Relaxed point defects in Zr4TiN5 (I4/m)

Each is one defect in a periodic cell, named by the atoms that it adds and removes. Nearby atoms may have rearranged, and its site needn't be the most stable one. Unless it was free, the lattice is the bulk crystal's, which may come from another functional.

Cu in place of one Zr atom (CuN40Ti8Zr31), relaxed in r2SCAN:
80
Lattice="-7.1591 7.1591 0 7.1591 0 9.0606 14.3183 14.3183 18.1213" pbc="T T T"
Zr -5.027 7.902 2.245
N -1.466 4.279 2.259
N 0.708 5.05 4.519
N -2.104 6.455 4.53
Zr -2.854 8.603 4.535
Zr 1.444 2.852 4.579
N 4.289 1.474 6.799
Ti 3.609 3.579 6.762
Zr 0.734 5.048 6.8
N 2.879 5.701 6.798
N 0.005 7.166 6.793
Zr 2.126 7.941 6.833
Zr -0.681 9.299 6.843
N -1.465 11.441 6.797
Ti 0.01 7.2 9.047
N 6.397 2.09 9.054
N 3.596 3.57 9.052
Zr 5.757 4.283 9.058
Zr 2.863 5.668 9.06
N 5.044 6.458 9.059
N 2.1 7.824 9.057
Zr 4.281 8.624 9.054
N 0.664 12.29 9.054
Cu 1.796 9.917 9.356
Zr 7.883 4.996 11.291
Zr 5.024 6.436 11.31
N 7.155 7.159 11.318
N 4.276 8.636 11.326
Zr 6.414 9.3 11.319
N 5.682 11.445 11.326
N 2.872 12.837 11.322
Zr 2.126 15.023 11.319
N 8.623 2.881 11.382
Ti 3.567 10.753 11.368
Zr 8.602 10.011 13.531
Zr 10.006 5.719 13.589
Ti 7.168 7.18 13.584
N 9.266 7.869 13.603
N 6.456 9.273 13.6
N 3.582 10.742 13.583
N 10.74 10.741 13.593
Zr 5.728 11.466 13.595
N 7.866 12.21 13.597
N 5.053 13.616 13.589
Ti 7.164 14.339 13.615
Zr 4.3 15.767 13.585
N 8.627 10.044 15.793
Zr 12.181 6.437 15.868
N 11.433 8.641 15.854
Ti 10.686 10.74 15.854
Zr 7.89 12.138 15.887
N 10.031 12.838 15.857
N 7.153 14.317 15.859
Zr 9.284 15.023 15.855
Zr 6.413 16.464 15.857
N 5.683 18.608 15.85
N 13.587 9.28 18.119
N 10.789 10.766 18.087
Zr 12.916 11.47 18.118
Zr 9.974 12.825 18.116
N 12.199 13.613 18.119
Ti 7.157 14.388 18.108
N 9.249 14.995 18.118
Zr 11.406 15.758 18.117
Zr 8.593 17.167 18.117
N 7.872 19.393 18.117
Zr 13.624 16.451 20.333
N 15.792 10.036 20.36
Zr 15.043 12.203 20.376
Zr 12.184 13.596 20.369
N 14.322 14.324 20.385
N 11.446 15.794 20.378
Ti 10.769 17.904 20.398
N 10.037 20.013 20.382
N 16.427 15.025 22.638
N 13.615 16.43 22.635
Zr 12.885 18.624 22.645
Zr 17.166 12.869 22.652
Zr 19.343 13.596 24.93
N 15.789 17.196 24.929

Cu in place of one Ti atom (CuN40Ti7Zr32), relaxed in r2SCAN:
80
Lattice="-7.1591 7.1591 0 7.1591 0 9.0606 14.3183 14.3183 18.1213" pbc="T T T"
Cu 0.129 0.254 0.302
N -1.473 4.282 2.26
Zr -5.019 7.893 2.277
Zr 1.448 2.851 4.534
N 0.702 5.049 4.53
N -2.109 6.459 4.53
Zr -2.842 8.603 4.528
N 0 7.154 6.633
N 4.286 1.469 6.795
Zr 0.727 5.044 6.802
N 2.876 5.687 6.794
Zr 2.114 7.881 6.791
Zr -0.723 9.269 6.79
N -1.474 11.439 6.797
Ti 3.583 3.581 6.88
N 6.426 2.183 9.051
Zr 5.708 4.348 9.058
Zr 2.825 5.72 9.057
N 5.029 6.471 9.057
N 2.191 7.884 9.051
Zr 4.352 8.61 9.059
Zr 1.438 10.003 9.056
N 0.684 12.185 9.058
Ti 3.583 10.74 11.239
N 8.632 2.875 11.325
Zr 7.885 5.007 11.329
Zr 5.009 6.431 11.327
N 7.16 7.159 11.294
N 4.285 8.634 11.321
Zr 6.434 9.31 11.328
N 5.692 11.443 11.323
N 2.878 12.844 11.32
Zr 2.154 15.042 11.33
Ti 7.163 7.155 13.519
Zr 10.008 5.714 13.587
N 9.27 7.858 13.589
N 6.462 9.269 13.588
Zr 8.605 10.006 13.587
N 3.583 10.738 13.589
Zr 5.716 11.472 13.591
N 7.861 12.208 13.585
N 5.05 13.618 13.586
Zr 4.312 15.762 13.593
Ti 7.162 14.318 13.668
Zr 12.165 6.434 15.85
Zr 7.882 12.164 15.848
Zr 9.314 15.04 15.846
Zr 6.436 16.47 15.847
N 11.441 8.634 15.859
N 8.631 10.032 15.855
Ti 10.739 10.736 15.939
N 10.037 12.841 15.857
N 7.16 14.317 15.878
N 5.69 18.601 15.855
N 13.633 9.284 18.117
N 10.742 10.737 18.12
Zr 12.893 11.496 18.117
Zr 9.969 12.866 18.117
N 12.128 13.582 18.113
Ti 7.165 14.31 18.112
N 9.291 14.999 18.118
Zr 11.488 15.737 18.117
Zr 8.61 17.122 18.117
N 10.74 17.893 18.12
N 7.89 19.28 18.113
Ti 10.741 17.9 20.298
N 15.794 10.034 20.38
Zr 15.051 12.19 20.375
Zr 12.194 13.585 20.376
N 11.445 15.787 20.385
Zr 13.583 16.454 20.4
N 10.034 20.007 20.384
N 14.317 14.312 20.517
N 10.741 17.897 22.65
Zr 12.875 18.633 22.65
Zr 17.168 12.871 22.653
N 16.431 15.019 22.651
N 13.62 16.429 22.651
Zr 19.367 13.59 24.922
N 15.796 17.193 24.92

Cu in place of one N atom (CuN39Ti8Zr32), relaxed in r2SCAN:
80
Lattice="-7.1591 7.1591 0 7.1591 0 9.0606 14.3183 14.3183 18.1213" pbc="T T T"
N -1.493 4.335 2.265
Zr -4.888 7.934 2.265
Zr 1.429 2.834 4.521
N 3.58 3.58 4.537
N 0.702 5.04 4.53
N -2.119 6.457 4.53
Zr -2.84 8.605 4.542
Ti 0 7.159 4.554
N 4.286 1.473 6.804
Ti 3.58 3.58 6.795
Zr 0.729 5.017 6.791
N 2.873 5.686 6.804
N 0 7.159 6.755
Zr 2.142 7.888 6.791
Zr -0.729 9.302 6.791
N -1.473 11.445 6.787
Ti 0 7.159 8.917
N 6.443 2.136 9.035
Zr 5.713 4.319 9.049
N 2.136 7.875 9.035
Zr 4.319 8.605 9.049
N 3.58 3.58 9.054
Zr 2.834 5.73 9.07
N 5.04 6.457 9.061
Zr 1.429 9.994 9.07
N 0.702 12.199 9.061
N 8.652 2.903 11.326
Zr 7.876 5.023 11.326
Zr 5.023 6.442 11.326
N 7.159 7.159 11.326
N 4.335 8.653 11.326
Zr 6.442 9.295 11.326
Ti 3.58 10.739 11.326
N 5.666 11.415 11.326
N 2.824 12.825 11.326
Zr 2.136 15.035 11.326
Zr 9.999 5.713 13.603
N 9.278 7.861 13.591
N 6.457 9.278 13.591
Zr 8.605 9.999 13.603
N 10.739 10.739 13.597
Zr 5.73 11.484 13.581
N 7.875 12.182 13.617
N 5.023 13.602 13.617
Zr 4.325 15.747 13.581
Ti 7.159 14.318 13.735
N 11.445 8.632 15.848
N 10.032 12.845 15.848
Zr 12.176 6.43 15.86
N 8.632 10.032 15.864
Ti 10.739 10.739 15.856
Zr 7.888 12.176 15.86
N 7.159 14.318 15.897
Zr 9.302 15.047 15.86
Zr 6.43 16.461 15.86
N 5.686 18.604 15.864
N 13.616 9.278 18.121
N 10.739 10.739 18.115
Zr 12.89 11.484 18.131
Zr 9.999 12.873 18.109
N 12.182 13.602 18.095
Ti 7.159 14.318 18.098
N 9.278 15.021 18.121
Zr 11.484 15.747 18.131
Zr 8.605 17.159 18.109
N 7.875 19.341 18.095
N 15.812 9.983 20.386
Zr 15.093 12.047 20.386
Zr 12.047 13.543 20.386
Cu 14.318 14.318 20.386
N 11.415 15.811 20.386
Zr 13.543 16.59 20.386
Ti 10.739 17.898 20.386
N 10.062 19.984 20.386
Zr 17.153 12.89 22.642
N 16.454 15.035 22.678
N 13.602 16.454 22.678
Zr 12.873 18.637 22.663
Zr 19.335 13.589 24.912
N 15.791 17.192 24.909
